Relaxed structures: amorphous SiO2/HfO2 with an oxide layer of 50% Ba and 50% Zr

Each slab has the added oxide between SiO2 below and HfO2 above. Learned potentials melted, quenched and relaxed it. DFT then relaxed only its middle, for up to 12 steps.

A slab (Ba4Hf24O108Si24Zr4), relaxed in r2SCAN:
164
Lattice="10.5 0 0 0 10.5 0 0 0 30" pbc="T T F"
O 0.076 7.246 5.392
O 2.615 6.814 5.568
O 7.717 6.801 5.921
O 3.907 4.44 5.973
O 1.752 9.341 6.034
O 5.443 2.107 6.059
O 6.523 4.466 6.11
Si 1.427 7.761 6.144
O 3.986 0.092 6.218
O 5.176 6.732 6.21
Si 9.23 7.217 6.321
Si 3.738 6.014 6.401
O 6.92 10.473 6.404
Si 5.208 3.607 6.536
O 9.103 8.836 6.507
Si 5.449 0.635 6.738
Si 6.545 5.991 6.677
Si 2.524 10.424 6.966
O 1.488 1.186 7.192
Si 8.323 10.082 7.175
O 9.348 0.839 7.377
O 10.342 3.313 7.406
O 9.539 5.99 7.365
O 1.266 7.563 7.76
Si 0.108 1.765 7.886
O 3.376 6.123 7.986
O 5.057 3.62 8.152
Si 10.142 4.735 8.186
O 6.45 5.825 8.328
O 5.37 0.556 8.358
O 2.964 9.984 8.485
O 7.96 9.428 8.601
O 1.083 5.178 8.797
Si 2.001 6.512 8.757
Si 5.653 4.68 9.215
Si 4.172 0.146 9.363
O 0.486 1.717 9.4
O 9.231 4.453 9.485
O 6.764 3.743 10.003
O 4.476 5.071 10.228
O 2.336 7.171 10.164
O 3.383 1.265 10.312
Si 8.163 9.496 10.274
O 4.788 9.552 10.367
Si 8.29 3.651 10.513
O 9.713 10.133 10.546
Si 10.139 1.194 10.645
O 8.823 2.114 10.672
O 8.032 7.954 10.816
O 7.295 10.417 11.28
Si 2.501 1.9 11.537
O 2.688 3.527 11.482
O 0.842 1.501 11.715
Si 3.933 4.619 11.687
O 6.614 5.783 11.8
Si 2.437 7.264 11.781
O 8.433 4.258 11.994
Si 4.782 9.236 11.957
Si 7.2 7.253 12.061
O 3.3 8.579 12.234
O 3.138 5.888 12.317
O 1.004 7.356 12.44
O 5.9 8.172 12.361
O 5.076 4.076 12.651
Si 6.788 4.321 12.764
O 5.027 0.03 12.89
O 6.92 2.609 12.948
Ba 0.338 4.976 12.889
O 2.874 1.395 12.986
Zr 7.003 0.722 13.185
O 8.152 7.215 13.376
Ba 0.98 9.717 13.476
O 8.678 0.165 14.115
O 7.197 4.908 14.221
Hf 4.073 1.213 14.586
Si 8.091 6.189 14.691
O 9.664 5.789 14.916
O 5.981 0.76 15.203
O 3.005 10.398 15.386
O 3.457 2.847 15.566
O 0.083 9.889 15.72
Si 9.1 10.496 15.705
O 7.48 6.837 15.993
O 1.966 6.013 16.175
O 9.182 1.471 16.417
Hf 3.254 4.542 16.639
O 4.914 5.524 16.586
O 8.046 9.621 16.575
Zr 0.011 5.721 16.869
O 5.375 8.746 16.853
Ba 1.429 1.197 16.96
Hf 6.039 0.049 17.174
O 9.109 4.296 17.151
O 1.419 3.735 17.303
Hf 6.077 6.928 17.419
O 10.013 7.543 17.493
O 6.361 2.548 17.555
Ba 2.744 8.423 17.572
Zr 8.473 2.681 17.894
O 4.309 0.294 18.345
Hf 8.953 8.905 18.465
O 7.463 0.239 18.682
O 6.929 5.326 18.686
O 3.607 4.383 18.792
O 0.152 10.043 18.764
O 0.39 5.468 18.9
O 4.519 7.047 18.88
O 7.231 7.845 18.919
Hf 5.747 3.7 19.077
O 10.239 2.379 19.225
Zr 1.383 3.699 19.294
O 2.194 1.882 19.696
O 7.574 2.884 19.804
O 2.124 7.383 20.107
O 9.275 7.793 20.247
Hf 0.379 0.716 20.328
Hf 3.845 0.712 20.274
O 5.186 2.228 20.335
Hf 3.67 6.07 20.303
Hf 7.526 6.34 20.338
Hf 7.106 1.046 20.49
Hf 0.33 6.617 20.503
O 5.575 5.213 20.841
O 8.983 0.133 20.895
O 1.97 4.888 20.904
O 9.082 5.255 20.898
O 2.092 10.225 20.922
O 5.56 10.236 20.918
O 0.298 1.025 22.547
O 3.789 1.025 22.546
O 7.295 1.021 22.544
O 0.301 6.273 22.528
O 3.784 6.273 22.529
O 7.295 6.267 22.526
O 0.296 3.743 22.739
O 3.796 3.744 22.74
O 7.296 3.738 22.73
O 0.299 8.997 22.729
O 3.794 8.998 22.73
O 7.296 8.993 22.723
Hf 2.046 4.861 23.018
Hf 5.547 4.855 23.013
Hf 9.046 4.854 23.013
Hf 2.046 10.116 23.027
Hf 5.547 10.111 23.022
Hf 9.048 10.11 23.022
Hf 0.296 2.273 24.134
Hf 3.796 2.274 24.133
Hf 7.296 2.272 24.13
Hf 0.298 7.521 24.114
Hf 3.794 7.522 24.115
Hf 7.297 7.519 24.109
O 2.045 0.978 24.509
O 5.546 0.975 24.499
O 9.046 0.973 24.502
O 2.045 6.228 24.493
O 5.544 6.226 24.48
O 9.047 6.223 24.481
O 2.046 8.671 24.546
O 5.548 8.666 24.541
O 9.045 8.664 24.539
O 2.046 3.423 24.552
O 5.549 3.42 24.552
O 9.043 3.419 24.551

A slab (Ba4Hf24O108Si24Zr4), relaxed in r2SCAN:
164
Lattice="10.5 0 0 0 10.5 0 0 0 29" pbc="T T F"
O 1.272 0.677 5.141
O 3.287 2.171 5.108
O 3.533 9.895 5.053
O 3.229 7.18 5.402
O 9.991 2.781 5.495
O 2.45 4.68 5.619
Si 2.821 0.724 5.655
O 9.232 0.253 5.844
O 5.011 3.895 5.796
Si 0.002 1.269 5.902
O 7.404 2.807 5.952
Si 3.462 3.5 6.015
Si 3.416 8.642 6.083
Si 2.376 6.126 6.313
Si 8.826 3.444 6.423
O 8.62 5.064 6.522
O 0.836 6.633 6.475
Si 6.089 3.212 6.799
O 1.993 8.897 6.879
O 4.726 8.61 7.016
O 7.237 9.408 6.97
Si 8.752 9.887 7.144
O 6.768 6.92 7.216
O 3.221 0.674 7.262
O 9.786 8.64 7.316
Si 0.744 7.982 7.405
O 0.48 1.343 7.462
O 5.498 1.942 7.622
O 3.233 3.182 7.614
Si 7.53 5.58 7.638
Si 6.188 8.374 7.634
O 3.021 6.167 7.828
O 6.457 4.384 7.851
O 9.069 2.975 7.965
Si 3.953 1.817 8.163
O 8.807 0.345 8.463
Si 9.789 1.639 8.522
O 1.083 7.557 8.948
O 8.398 5.855 8.963
Si 2.391 6.619 9.284
O 5.922 8.456 9.253
O 3.967 1.75 9.753
O 0.13 1.876 9.835
O 3.501 7.572 9.998
O 1.881 5.385 10.228
Si 4.802 8.447 10.435
Si 8.475 6.215 10.539
O 4.45 10.003 10.801
Si 4.835 1.058 10.931
O 6.427 1.421 10.863
O 8.319 7.743 10.863
O 9.915 5.694 11.148
O 7.296 5.26 11.197
Si 0.109 1.894 11.435
Si 0.84 5.02 11.472
O 9.043 1.362 11.68
O 0.515 3.432 11.809
O 5.228 7.87 11.88
O 0.968 0.764 12.137
Si 7.496 1.572 12.097
Ba 9.62 9.134 12.236
O 4.315 1.695 12.345
O 5.285 4.231 12.598
Si 6.892 4.57 12.57
O 7.549 3.068 12.727
O 1.512 5.636 12.806
O 7.096 0.496 13.203
Si 4.521 2.999 13.326
Si 5.213 7.998 13.497
O 3.05 3.47 13.777
O 7.434 5.324 13.863
O 6.788 7.929 13.947
Ba 2.377 0.703 14.145
O 4.353 6.748 14.084
O 4.826 9.41 14.235
Zr 2.813 5.522 14.34
O 5.224 2.499 14.714
O 8.814 9.543 14.66
Zr 6.882 9.957 14.937
Ba 8.772 3.278 15.315
O 1.684 6.827 15.342
O 0.087 1.292 15.409
O 9.568 6.287 15.439
Hf 7.621 6.677 15.393
O 3.081 4.577 16.203
Si 0.315 6.982 16.19
O 7.689 0.928 16.261
Zr 9.669 10.391 16.311
O 7.199 8.415 16.449
O 0.168 8.579 16.355
Zr 4.25 2.953 16.475
O 7.11 5.122 16.474
O 3.139 1.314 16.754
Ba 2.522 8.742 17.478
O 0.653 6.356 17.669
O 5.774 2.842 17.844
O 0.739 0.148 17.964
O 0.759 3.302 18.104
O 8.426 3.238 18.195
O 3.371 6.566 18.238
O 5.997 10.206 18.181
O 6.084 6.816 18.327
O 8.597 6.787 18.272
O 8.671 10.202 18.266
Hf 7.301 1.417 18.434
O 3.309 3.331 18.395
Hf 1.904 1.705 18.485
Hf 2.119 5.032 18.473
Hf 7.341 5.131 18.475
Hf 7.286 8.472 18.558
O 0.638 8.483 19.615
Hf 9.897 3.289 19.713
Hf 4.653 6.763 19.742
Hf 10.045 6.827 19.71
Hf 4.768 3.168 19.786
O 5.857 4.835 19.814
Hf 10.105 10.218 19.751
O 0.651 5.09 19.914
Hf 4.88 10.178 19.885
O 3.36 1.297 19.986
O 5.964 1.516 20.037
O 3.493 8.628 20.048
O 8.593 1.506 20.12
O 0.619 1.578 20.072
O 5.994 8.513 20.145
O 3.343 5.007 20.237
O 8.611 4.98 20.18
O 8.655 8.521 20.215
O 4.506 6.754 21.847
O 4.504 10.255 21.85
O 9.758 3.247 21.867
O 4.505 3.252 21.851
O 9.757 6.749 21.867
O 9.756 10.245 21.864
O 1.98 3.252 22.049
O 1.977 6.752 22.044
O 1.977 10.249 22.046
O 7.231 3.255 22.055
O 7.233 6.757 22.056
O 7.229 10.258 22.057
Hf 3.097 1.501 22.331
Hf 3.096 5.004 22.331
Hf 3.096 8.502 22.329
Hf 8.348 8.508 22.35
Hf 8.348 1.505 22.351
Hf 8.348 5.005 22.351
Hf 0.517 3.249 23.446
Hf 5.758 3.256 23.438
Hf 0.516 6.75 23.446
Hf 5.758 6.757 23.436
Hf 0.515 10.248 23.444
Hf 5.756 10.257 23.439
O 4.466 1.508 23.807
O 9.725 1.499 23.82
O 4.465 5.009 23.805
O 9.72 4.997 23.824
O 4.465 8.506 23.803
O 9.72 8.505 23.823
O 1.667 1.498 23.863
O 6.908 1.508 23.873
O 1.663 5.003 23.863
O 6.905 5.007 23.868
O 1.664 8.497 23.863
O 6.905 8.508 23.869

A slab (Ba4Hf24O108Si24Zr4), relaxed in r2SCAN:
164
Lattice="10.5 0 0 0 10.5 0 0 0 29" pbc="T T F"
O 6.418 1.572 5.082
O 6.151 4.342 5.108
O 4.098 6.416 5.083
O 1.29 6.825 5.128
O 9.166 7.465 5.228
O 8.534 3.008 5.255
O 7.341 9.453 5.389
O 4.811 10.078 5.647
O 0.769 2.7 5.654
Si 6.956 3.012 5.652
O 10.021 4.987 5.717
Si 5.498 5.743 5.715
O 6.619 6.899 5.659
Si 6.309 0.128 5.841
Si 2.75 7.057 5.822
Si 10.364 6.546 5.858
Si 7.791 7.989 5.942
O 2.642 0.963 6.112
Si 9.867 3.431 6.063
O 2.774 8.665 6.053
Si 3.431 10.082 6.476
Si 2.055 2.389 6.61
O 3.116 3.634 6.631
O 5.06 5.32 7.222
O 2.64 6.227 7.216
O 6.863 2.955 7.285
O 6.517 0.387 7.426
O 10.346 6.828 7.469
O 8.091 8.083 7.55
O 9.66 3.035 7.637
Si 3.524 4.917 7.575
O 3.594 10.123 8.082
O 1.585 2.335 8.168
Si 6.589 1.735 8.312
Si 9.029 7.041 8.389
O 8.13 5.674 8.563
Si 0.096 2.444 8.819
O 5.095 1.688 8.985
O 3.24 4.662 9.115
O 10.03 1.003 9.345
Si 4.304 0.321 9.384
O 7.612 1.823 9.541
O 0.128 3.521 10.033
O 9.117 7.193 10.031
O 7.947 9.798 9.995
Si 7.708 6.232 10.065
O 6.572 7.42 10.079
Si 8.654 0.763 10.232
O 5.282 9.753 10.197
O 3.118 0.79 10.374
Si 3.184 5.479 10.502
O 2.832 7.051 10.538
Si 6.684 8.974 10.61
O 7.282 5.074 11.127
O 4.665 5.329 11.083
O 2.146 4.666 11.419
Si 0.846 3.713 11.477
O 8.901 1.028 11.774
Si 2.603 1.185 11.864
O 1.353 2.214 11.904
Si 5.893 5.166 12.052
Zr 2.463 8.265 12.092
O 6.928 8.832 12.217
O 2.113 10.237 12.439
O 10.337 4.431 12.507
O 3.815 1.818 12.717
O 0.812 7.623 12.761
O 5.665 3.793 12.897
O 6.119 6.441 12.971
Ba 8.16 2.917 13.33
O 8.74 7.156 13.298
Si 7.185 7.626 13.351
Ba 9.907 9.866 13.517
O 3.491 7.99 13.735
Si 4.754 2.672 13.763
Hf 0.063 6.041 13.826
O 5.785 1.659 14.424
O 2.019 5.823 14.363
O 3.798 3.399 14.842
O 6.674 8.247 14.753
Si 3.059 6.925 14.934
O 1.127 0.746 15.068
O 8.956 1.191 15.057
O 10.082 3.96 15.144
O 7.487 5.721 15.287
O 4.403 6.287 15.55
Ba 3.31 10.335 15.559
O 10.276 6.613 15.738
Zr 0.009 2.056 15.921
O 2.303 7.853 16.054
Zr 6.259 6.893 16.271
Hf 8.934 5.055 16.444
Ba 6.965 0.708 16.472
Zr 3.406 3.931 16.737
O 7.822 3.372 16.8
O 1.852 2.638 17.07
O 6.904 8.48 17.322
O 4.785 2.617 17.517
Hf 1.048 7.049 17.482
O 2.392 5.447 17.667
O 4.94 5.252 17.843
O 9.982 1.871 17.945
O 7.507 5.814 17.907
O 0.222 8.825 17.871
O 4.565 9.37 17.954
O 10.128 5.594 18.055
Hf 6.565 3.951 18.269
O 6.747 1.995 18.957
Hf 1.34 2.211 19.048
O 2.597 7.447 19.154
Hf 6.479 8.951 19.152
O 8.069 10.367 19.199
O 2.824 0.729 19.282
O 2.937 3.525 19.335
Hf 3.682 5.612 19.366
Hf 4.577 2.004 19.473
Hf 9.675 9.137 19.499
Hf 3.502 9.213 19.539
Hf 8.752 1.997 19.581
Hf 8.894 5.915 19.582
O 8.108 3.988 19.651
O 8.024 7.745 19.674
O 5.139 7.514 19.949
O 0.059 0.463 20.033
O 0.102 3.414 20.029
O 5.288 3.908 20.034
O 5.277 0.082 20.056
O 10.471 7.263 20.059
O 4.026 2.063 21.644
O 9.276 2.063 21.646
O 4.026 5.565 21.644
O 9.276 5.564 21.646
O 4.027 9.063 21.643
O 9.276 9.061 21.645
O 1.303 2.06 21.846
O 6.555 2.062 21.842
O 1.304 5.559 21.844
O 6.555 5.561 21.841
O 1.304 9.06 21.843
O 6.554 9.062 21.84
Hf 0.193 0.308 22.131
Hf 5.443 0.313 22.128
Hf 0.192 3.809 22.132
Hf 5.443 3.813 22.127
Hf 0.192 7.309 22.131
Hf 5.442 7.312 22.126
Hf 2.779 2.059 23.231
Hf 8.028 2.061 23.231
Hf 2.78 5.559 23.231
Hf 8.029 5.561 23.231
Hf 2.781 9.058 23.23
Hf 8.028 9.061 23.23
O 4.076 0.311 23.6
O 9.325 0.31 23.604
O 4.075 3.811 23.599
O 9.324 3.813 23.605
O 4.076 7.312 23.602
O 9.325 7.312 23.605
O 1.634 0.308 23.656
O 6.883 0.312 23.653
O 1.634 3.81 23.659
O 6.883 3.813 23.654
O 1.636 7.309 23.656
O 6.884 7.312 23.653

A slab (Ba4Hf24O108Si24Zr4), relaxed in r2SCAN:
164
Lattice="10.5 0 0 0 10.5 0 0 0 29" pbc="T T F"
O 2.559 4.74 5.048
O 5.259 4.156 5.117
O 4.433 6.752 5.061
O 10.474 4.151 5.385
Si 4.066 5.213 5.495
O 2.59 8.597 5.494
O 5.955 1.586 5.602
O 5.133 9.379 5.557
O 7.864 3.404 5.795
O 10.284 9.016 5.772
Si 4.122 8.143 5.901
Si 6.244 3.152 5.982
Si 1.242 4.993 5.999
O 0.971 6.608 6.031
O 7.634 10.082 6.059
Si 6.064 0.06 6.216
Si 1.165 8.214 6.202
Si 9.262 3.897 6.459
Si 8.955 9.348 6.698
O 3.843 5.244 7.094
O 9.126 5.378 7.101
O 8.441 7.936 7.272
O 5.896 3.523 7.528
O 4.256 7.725 7.499
O 1.379 4.453 7.551
O 5.434 0.229 7.715
O 9.848 2.943 7.674
O 1.408 8.662 7.735
O 6.817 6.023 7.875
O 9.446 10.3 7.912
Si 8.358 6.497 7.951
Ba 2.827 1.028 8.118
Si 3.867 6.323 8.288
Si 0.545 3.571 8.648
Si 6.134 4.733 8.589
O 7.376 0.779 9.142
O 2.609 6.818 9.169
Si 2.131 8.406 9.173
Si 5.939 0.065 9.302
O 1.532 2.551 9.301
O 4.813 5.452 9.266
Si 8.893 0.32 9.355
O 3.17 9.54 9.444
O 8.929 6.584 9.464
O 7.007 4.219 9.821
O 10.224 4.342 9.79
O 6.096 9.019 9.826
O 5.058 1.027 10.235
O 0.896 8.5 10.228
O 8.862 9.46 10.236
O 9.575 1.463 10.293
Si 9.537 5.539 10.561
Si 5.96 8.219 11.258
O 0.292 6.184 11.392
O 6.074 6.625 11.445
Si 0.661 7.729 11.594
Si 4.857 1.64 11.789
O 3.209 1.777 11.829
O 5.319 3.195 11.807
Zr 6.594 4.694 11.78
O 8.541 5.232 11.762
O 4.509 8.636 11.791
Si 8.685 9.4 11.819
Si 9.796 1.488 11.935
O 0.795 0.941 12.135
O 7.238 8.757 12.185
O 2.044 7.561 12.399
O 9.909 8.451 12.38
O 8.767 0.343 12.504
Si 2.247 0.96 12.818
O 9.537 2.797 12.831
Si 3.291 8.501 12.809
O 5.433 0.759 12.961
O 2.702 9.951 13.094
Ba 1.782 4.294 13.44
O 7.114 4.388 13.879
Ba 8.263 7.004 14.043
O 3.874 7.823 14.126
O 2.223 1.755 14.223
Hf 8.97 3.423 14.738
O 4.28 5.327 14.681
O 9.775 5.197 14.91
Si 3.492 6.64 15.23
O 1.949 6.087 15.273
Ba 5.171 10.197 15.259
O 10.205 0.166 15.419
O 0.191 2.897 15.564
Zr 5.91 4.609 15.684
O 6.575 6.512 15.671
Hf 1.264 1.188 15.927
O 2.577 10.077 15.996
O 7.684 8.752 16.099
O 7.554 3.131 16.24
O 4.635 3.098 16.347
O 0.181 7.914 16.272
O 3.824 7.5 16.55
Zr 0.266 5.887 16.666
Hf 9.428 9.421 16.74
Hf 2.22 8.571 17.259
Zr 7.04 7.285 17.543
O 8.812 6.117 17.568
O 8.624 0.71 17.743
O 5.792 5.494 17.659
O 5.411 0.841 17.812
O 2.104 1.67 17.805
O 1.716 6.723 17.976
Hf 7.28 2.214 18.088
Hf 4.018 2.457 18.07
O 0.655 9.814 18.1
O 0.365 4.58 18.244
O 5.886 8.555 18.615
O 8.686 8.646 18.611
O 3.317 4.11 18.94
O 3.192 9.409 18.852
O 5.709 3.171 19.065
O 8.455 3.334 19.103
Hf 1.815 0.387 19.386
Hf 8.985 5.189 19.39
Hf 5.157 10.138 19.413
Hf 5.201 5.103 19.496
Hf 1.846 5.432 19.451
Hf 8.869 10.335 19.548
O 7.064 0.73 19.908
O 7.111 6.072 19.86
O 0.009 0.973 20.048
O 3.659 1.186 19.956
O 3.646 6.349 20.035
O 0.058 6.265 20.108
O 1.832 5.059 21.639
O 5.333 5.059 21.639
O 8.835 5.059 21.638
O 1.834 10.307 21.641
O 5.332 10.308 21.641
O 8.835 10.308 21.641
O 1.833 2.333 21.833
O 5.333 2.334 21.835
O 8.831 2.334 21.833
O 1.832 7.585 21.831
O 5.333 7.585 21.834
O 8.833 7.584 21.833
Hf 0.081 1.219 22.122
Hf 3.582 1.218 22.124
Hf 7.082 1.219 22.124
Hf 0.082 6.469 22.121
Hf 3.582 6.47 22.121
Hf 7.082 6.47 22.122
Hf 1.833 3.805 23.222
Hf 5.333 3.805 23.222
Hf 8.833 3.806 23.222
Hf 1.833 9.055 23.223
Hf 5.334 9.055 23.224
Hf 8.834 9.055 23.224
O 0.082 2.658 23.645
O 3.583 2.658 23.648
O 0.082 5.099 23.596
O 3.582 5.099 23.596
O 7.085 5.098 23.595
O 0.083 7.907 23.647
O 3.582 7.907 23.648
O 7.083 7.907 23.649
O 0.084 10.349 23.598
O 3.583 10.349 23.599
O 7.083 10.348 23.598
O 7.082 2.657 23.651

A slab (Ba4Hf24O108Si24Zr4), relaxed in r2SCAN:
164
Lattice="10.5 0 0 0 10.5 0 0 0 29" pbc="T T F"
O 8.712 0.802 5.09
O 0.924 1.578 5.205
O 3.072 6.178 5.246
O 3.571 0.845 5.257
O 9.361 3.34 5.332
O 2.744 3.464 5.346
O 8.337 8.736 5.532
O 6.132 10.405 5.489
Si 9.87 1.815 5.67
O 0.664 5.128 5.654
O 8.807 6.131 5.742
O 4.128 8.732 5.716
Si 2.43 1.911 5.774
Si 7.721 10.218 5.834
Si 2.249 4.91 5.895
Si 4.583 10.281 6.015
Si 9.651 4.77 6.076
Si 3.612 7.319 6.302
Si 8.448 7.494 6.572
O 4.711 6.505 7.181
O 9.931 1.533 7.274
O 7.008 7.413 7.266
O 2.352 7.602 7.312
O 2.51 1.845 7.401
O 7.852 10.403 7.446
O 2.392 4.998 7.519
O 4.439 0.126 7.618
O 9.295 4.494 7.649
O 9.434 7.773 7.85
O 7.606 2.42 7.942
O 6.715 4.896 8.03
Si 6.062 6.389 8.041
Si 8.604 1.15 8.127
Si 3.667 1.329 8.42
Si 7.96 3.932 8.401
Si 2.115 6.365 8.351
O 4.771 2.489 8.796
O 0.638 6.369 8.978
Si 10.1 7.548 9.343
O 3.059 0.552 9.637
O 3.111 6.658 9.597
O 5.844 6.679 9.621
O 8.809 0.804 9.67
O 8.335 3.989 9.943
Ba 6.225 9.456 9.912
O 0.369 8.757 10.151
Si 4.373 3.052 10.347
O 8.883 7.016 10.284
O 2.927 3.771 10.393
O 0.393 3.531 10.616
O 5.603 4.067 10.572
Si 5.704 5.636 10.922
Si 9.38 3.685 11.14
Si 3.423 0.426 11.239
Si 2.982 6.592 11.228
Si 8.608 0.841 11.354
O 4.193 1.897 11.476
Si 1.692 4.048 11.462
O 1.706 5.678 11.574
Si 0.639 9.597 11.593
O 4.549 9.888 11.572
O 1.881 0.145 11.684
O 7.189 0.266 11.69
O 4.388 5.968 11.748
O 6.99 5.916 11.795
Si 8.555 6.412 11.777
O 8.857 2.358 11.863
O 2.931 8.002 11.944
O 9.793 10.404 11.888
O 9.336 5.002 12.08
O 1.69 3.477 12.946
O 0.816 8.639 12.891
O 8.675 7.357 12.994
Si 2.353 8.327 13.462
O 3.018 9.58 14.217
Ba 5.751 10.412 14.222
O 2.37 6.985 14.314
O 8.169 0.495 14.725
O 9.576 3.321 14.665
Ba 7.869 5.286 14.743
Ba 9.495 8.764 14.804
O 0.441 0.372 14.941
Zr 1.034 3.851 14.887
O 3.49 1.642 15.101
Zr 9.428 1.551 15.625
O 2.8 4.595 15.611
O 6.87 8.422 15.681
Hf 2.19 0.239 15.817
O 5.655 4.829 15.789
Hf 4.388 3.274 15.867
O 0.272 5.552 15.874
O 6.024 2.014 16.306
O 1.088 2.389 16.264
Zr 2.15 6.566 16.306
O 1.594 8.686 16.338
O 7.748 6.065 17.229
O 3.747 6.592 17.487
O 9.363 8.012 17.452
Hf 7.315 8.196 17.488
O 9.504 0.899 17.608
O 4.125 0.29 17.663
O 4.407 3.552 17.8
O 9.449 3.709 17.771
Hf 5.697 5.457 17.768
Hf 9.81 5.812 17.838
O 1.51 0.301 17.889
Zr 5.796 1.347 18.143
O 1.047 6.827 18.098
Hf 0.646 8.848 18.204
Hf 0.641 2.329 18.304
O 7.095 10.093 18.296
O 1.629 4.103 18.481
O 5.841 7.343 18.547
O 6.663 4.41 19.046
O 2.299 8.764 19.341
Hf 3.129 0.188 19.427
Hf 8.646 0.372 19.397
O 7.313 1.909 19.424
Hf 3.903 7.469 19.397
Hf 3.258 3.642 19.486
Hf 8.366 3.693 19.533
O 2.071 1.945 19.7
O 4.57 1.897 19.832
O 9.555 5.432 19.762
O 4.293 5.477 19.837
O 9.95 9.363 19.798
O 9.838 2.073 19.923
O 4.65 9.234 19.972
O 3.365 0.304 21.57
O 8.618 0.299 21.569
O 3.366 3.792 21.561
O 8.62 3.81 21.561
O 3.371 7.281 21.567
O 8.623 7.309 21.559
O 5.895 3.801 21.749
O 0.644 0.3 21.775
O 5.89 0.302 21.765
O 0.643 3.803 21.763
O 0.65 7.304 21.759
O 5.896 7.297 21.75
Hf 4.775 5.547 22.045
Hf 10.03 5.555 22.046
Hf 4.782 9.046 22.048
Hf 4.774 2.052 22.051
Hf 10.031 2.053 22.053
Hf 10.031 9.05 22.058
Hf 7.362 0.303 23.149
Hf 2.115 3.799 23.15
Hf 7.359 3.805 23.141
Hf 7.364 7.3 23.141
Hf 2.115 0.299 23.159
Hf 2.114 7.295 23.152
O 3.405 2.052 23.527
O 8.651 2.059 23.515
O 3.404 5.538 23.521
O 8.651 5.559 23.512
O 3.406 9.043 23.515
O 8.654 9.052 23.525
O 0.964 2.053 23.583
O 6.212 2.058 23.574
O 0.961 5.553 23.579
O 6.21 5.552 23.57
O 0.966 9.045 23.589
O 6.215 9.048 23.573

A slab (Ba4Hf24O108Si24Zr4), relaxed in r2SCAN:
164
Lattice="10.5 0 0 0 10.5 0 0 0 30" pbc="T T F"
O 4.519 5.859 5.466
O 6.736 7.377 5.605
O 4.384 8.617 5.568
O 4.951 3.143 5.801
O 8.844 5.83 5.943
O 5.227 0.574 6.003
Si 5.155 7.275 5.989
O 8.979 3.137 6.142
O 2.621 10.382 6.255
O 0.638 4.596 6.399
Si 4.517 4.554 6.457
Si 8.043 7.101 6.54
Si 4.161 9.939 6.474
O 8.569 0.456 6.648
O 9.036 8.365 6.602
O 1.422 2.11 6.71
Si 9.541 4.578 6.659
Si 5.426 1.963 6.817
Si 8.461 1.982 7.164
O 3.075 4.313 7.15
Si 1.598 0.597 7.29
Si 1.624 3.633 7.264
O 6.899 2.22 7.383
Si 9.264 9.726 7.438
O 0.322 10.137 7.483
O 5.689 4.797 7.564
O 5.017 7.252 7.615
O 7.51 6.721 8.037
O 4.37 9.854 8.114
O 4.508 1.939 8.171
O 9.303 4.631 8.292
Si 6.006 6.187 8.336
O 9.339 2.092 8.545
O 2.257 0.732 8.769
O 1.1 3.578 8.817
O 8.564 9.489 8.906
Si 3.866 0.668 8.955
Si 10.008 3.449 9.177
O 5.674 6.015 9.893
Ba 7.093 0.808 10.319
O 9.841 7.54 10.252
Si 8.684 8.602 10.383
O 4.344 0.822 10.456
O 7.12 8.039 10.528
O 9.966 3.553 10.751
Ba 1.173 6.32 11.146
Si 6.052 7 11.187
O 4.678 7.875 11.491
O 8.689 9.741 11.509
O 7.799 2.538 11.878
Si 4.326 0.722 12.136
Si 9.316 2.887 12.136
O 3.311 9.995 12.39
O 5.83 0.462 12.543
O 6.532 6.211 12.465
O 10.334 1.702 12.598
O 3.713 2.11 12.742
Si 3.796 8.473 12.733
O 2.463 7.618 12.953
O 9.231 4.166 13.14
O 10.477 6.503 13.446
O 1.219 4.143 13.628
Ba 6.491 4.035 13.691
Ba 7.519 9.338 13.809
O 0.182 9.71 13.865
Si 10.464 0.791 13.985
Si 10.382 4.991 13.972
O 4.78 8.61 14.052
Zr 2.701 2.941 14.236
O 3.868 4.571 14.543
O 9.042 1.108 14.739
Zr 1.064 7.902 14.681
O 1.168 1.513 14.86
O 9.713 4.986 15.437
O 2.582 8.935 15.447
O 1.946 6.179 15.492
Si 4.125 8.508 15.585
Si 3.43 5.621 15.801
O 6.411 1.362 15.945
O 4.405 6.941 15.941
O 3.299 2.025 16.004
O 10.197 8.031 16.171
Zr 8.268 1.265 16.594
O 4.81 9.538 16.612
O 8.078 9.613 16.68
Si 9.483 4.192 16.794
O 8.034 3.429 16.873
Hf 1.533 1.393 17.023
O 0.161 3.084 17.042
O 3.706 4.661 17.046
O 10.486 0.041 17.077
Hf 4.806 1.116 17.067
Si 9.6 9.133 17.145
O 2.929 0.336 18.001
O 9.441 5.186 18.077
O 5.226 2.576 18.503
O 8.378 0.81 18.554
O 5.671 0.169 18.73
O 2.055 2.651 18.692
O 2.5 8.03 18.728
O 9.202 8.529 18.654
O 5.79 5.213 18.857
O 5.768 8.134 18.873
Hf 3.955 4.288 19.003
O 2.167 5.27 18.989
Zr 7.556 4.227 19.087
Hf 3.969 9.261 19.051
Hf 7.332 9.527 19.123
Hf 0.539 4.13 19.209
O 9.259 3.075 19.383
O 0.427 0.565 20.159
O 7.775 5.807 20.264
Hf 5.783 6.744 20.329
Hf 2.203 6.873 20.296
Hf 9.157 1.407 20.398
Hf 2.156 1.508 20.421
Hf 5.569 1.561 20.36
O 0.249 5.762 20.39
Hf 9.398 7.211 20.357
O 3.842 0.344 20.483
O 4.021 5.74 20.508
O 7.346 0.351 20.703
O 7.12 3.02 20.68
O 3.948 2.953 20.76
O 4.029 8.217 20.818
O 7.542 8.264 20.764
O 0.744 3.067 20.905
O 0.539 8.228 20.858
O 2.235 1.848 22.477
O 5.727 1.846 22.479
O 9.222 1.845 22.48
O 2.231 7.104 22.453
O 5.725 7.099 22.457
O 9.223 7.1 22.454
O 2.231 4.374 22.663
O 5.727 4.372 22.673
O 9.228 4.371 22.668
O 2.234 9.631 22.651
O 5.736 9.629 22.654
O 9.232 9.629 22.652
Hf 0.482 8.514 22.931
Hf 3.983 8.512 22.933
Hf 7.482 8.511 22.935
Hf 0.48 3.26 22.96
Hf 3.979 3.256 22.965
Hf 7.476 3.258 22.966
Hf 2.231 5.852 24.042
Hf 5.727 5.852 24.049
Hf 9.229 5.852 24.044
Hf 2.235 0.59 24.055
Hf 5.734 0.59 24.058
Hf 9.232 0.59 24.057
O 0.481 1.885 24.43
O 3.981 1.884 24.439
O 7.476 1.886 24.44
O 0.478 7.144 24.403
O 3.977 7.144 24.41
O 7.476 7.144 24.412
O 0.481 4.704 24.478
O 3.976 4.702 24.485
O 7.479 4.705 24.483
O 0.483 9.942 24.469
O 3.985 9.94 24.469
O 7.486 9.941 24.474
